Relaxed surfaces of YSm2Au3Sb4 (R-3m)

Miller indices refer to the conventional cell with roughly a = 4.4 Å, c = 45.2 Å. A slab's termination, or an adsorbate's site, needn't be the most stable one. Unless it was free, the lattice is the bulk crystal's, which may come from another functional.

A (0001) slab (6 Au, 8 Sb, 4 Sm and 2 Y atoms), relaxed in r2SCAN with the first 10 atoms held:
20
Lattice="4.4607 0 0 0 7.7261 0 0 0 30.9749" pbc="T T F"
Sm 0 2.575 11.985
Sm 2.23 6.438 11.985
Sb 0 0 13.73
Sb 2.23 3.863 13.73
Y 2.23 1.288 15.487
Y 0 5.151 15.487
Sb 0 2.575 17.245
Sb 2.23 6.438 17.245
Sm 0 0 18.99
Sm 2.23 3.863 18.99
Au 0 2.568 8.678
Au 2.23 6.227 9.073
Sb 0 4.95 9.746
Sb 2.23 1.527 9.814
Au 0 7.71 9.98
Au 0 2.591 20.994
Sb 2.23 1.048 21.161
Sb 0 5.352 21.229
Au 2.23 4.074 21.902
Au 0 0.007 22.297

A (0001) slab with CO added as an adsorbate (12 Au, 1 C, 1 O, 16 Sb, 8 Sm and 4 Y atoms), relaxed in r2SCAN with the first 30 atoms held:
42
Lattice="4.4607 7.7261 0 -4.4607 7.7261 0 0 0 30.9749" pbc="T T F"
Au 0 2.568 7.428
Au 0 10.294 7.428
Au -2.23 6.227 7.823
Au 2.23 6.227 7.823
Sb 0 4.95 8.496
Sb 0 12.676 8.496
Sb -2.23 9.253 8.564
Sb 2.23 9.253 8.564
Au 0 7.71 8.73
Au 0 15.436 8.73
Sm 0 2.575 10.735
Sm -2.23 6.438 10.735
Sm 2.23 6.438 10.735
Sm 0 10.301 10.735
Sb 0 0 12.48
Sb -2.23 3.863 12.48
Sb 2.23 3.863 12.48
Sb 0 7.726 12.48
Y 0 5.151 14.237
Y -2.23 9.014 14.237
Y 2.23 9.014 14.237
Y 0 12.877 14.237
Sb 0 2.575 15.995
Sb -2.23 6.438 15.995
Sb 2.23 6.438 15.995
Sb 0 10.301 15.995
Sm 0 0 17.74
Sm -2.23 3.863 17.74
Sm 2.23 3.863 17.74
Sm 0 7.726 17.74
Au 0.174 2.647 19.766
Sb -2.271 8.665 19.755
Sb 0.156 13.109 19.903
Sb -0.291 5.356 19.973
Sb 2.338 8.754 19.987
Au -0.267 10.38 19.963
Au 2.166 4.631 20.563
Au 2.161 11.424 20.674
Au 0.059 7.773 20.936
Au -4.38 7.71 21.342
C -4.319 7.773 23.3
O -4.307 7.771 24.437

A (0001) slab with CO added as an adsorbate (12 Au, 1 C, 1 O, 16 Sb, 8 Sm and 4 Y atoms), relaxed in r2SCAN with the first 30 atoms held:
42
Lattice="4.4607 7.7261 0 -4.4607 7.7261 0 0 0 30.9749" pbc="T T F"
Au 0 2.568 7.428
Au 0 10.294 7.428
Au -2.23 6.227 7.823
Au 2.23 6.227 7.823
Sb 0 4.95 8.496
Sb 0 12.676 8.496
Sb -2.23 9.253 8.564
Sb 2.23 9.253 8.564
Au 0 7.71 8.73
Au 0 15.436 8.73
Sm 0 2.575 10.735
Sm -2.23 6.438 10.735
Sm 2.23 6.438 10.735
Sm 0 10.301 10.735
Sb 0 0 12.48
Sb -2.23 3.863 12.48
Sb 2.23 3.863 12.48
Sb 0 7.726 12.48
Y 0 5.151 14.237
Y -2.23 9.014 14.237
Y 2.23 9.014 14.237
Y 0 12.877 14.237
Sb 0 2.575 15.995
Sb -2.23 6.438 15.995
Sb 2.23 6.438 15.995
Sb 0 10.301 15.995
Sm 0 0 17.74
Sm -2.23 3.863 17.74
Sm 2.23 3.863 17.74
Sm 0 7.726 17.74
Au -0.23 2.672 19.756
Sb 0.28 5.264 19.755
Au 0.23 10.398 19.756
Sb -0.28 12.99 19.755
Sb 2.23 8.654 19.853
Sb -2.23 9.075 19.957
Au -2.23 6.029 20.087
Au -4.362 7.7 20.88
Au -0.099 7.7 20.88
Au 2.23 3.875 21.196
C 2.23 3.925 23.163
O 2.23 3.946 24.299

A (0001) slab (12 Au, 16 Sb, 8 Sm and 4 Y atoms), relaxed in r2SCAN with the first 30 atoms held:
40
Lattice="4.4607 7.7261 0 -4.4607 7.7261 0 0 0 30.9749" pbc="T T F"
Au 0 2.568 7.428
Au 0 10.294 7.428
Au -2.23 6.227 7.823
Au 2.23 6.227 7.823
Sb 0 4.95 8.496
Sb 0 12.676 8.496
Sb -2.23 9.253 8.564
Sb 2.23 9.253 8.564
Au 0 7.71 8.73
Au 0 15.436 8.73
Sm 0 2.575 10.735
Sm -2.23 6.438 10.735
Sm 2.23 6.438 10.735
Sm 0 10.301 10.735
Sb 0 0 12.48
Sb -2.23 3.863 12.48
Sb 2.23 3.863 12.48
Sb 0 7.726 12.48
Y 0 5.151 14.237
Y -2.23 9.014 14.237
Y 2.23 9.014 14.237
Y 0 12.877 14.237
Sb 0 2.575 15.995
Sb -2.23 6.438 15.995
Sb 2.23 6.438 15.995
Sb 0 10.301 15.995
Sm 0 0 17.74
Sm -2.23 3.863 17.74
Sm 2.23 3.863 17.74
Sm 0 7.726 17.74
Au 0.184 2.633 19.758
Sb -2.232 8.669 19.824
Au -0.191 10.358 19.769
Sb -0.226 5.343 19.958
Sb 2.231 8.792 20.044
Sb 0.209 13.066 19.953
Au 2.222 4.622 20.583
Au 2.224 11.443 20.701
Au 0.013 7.733 21.031
Au 4.449 7.73 21.032
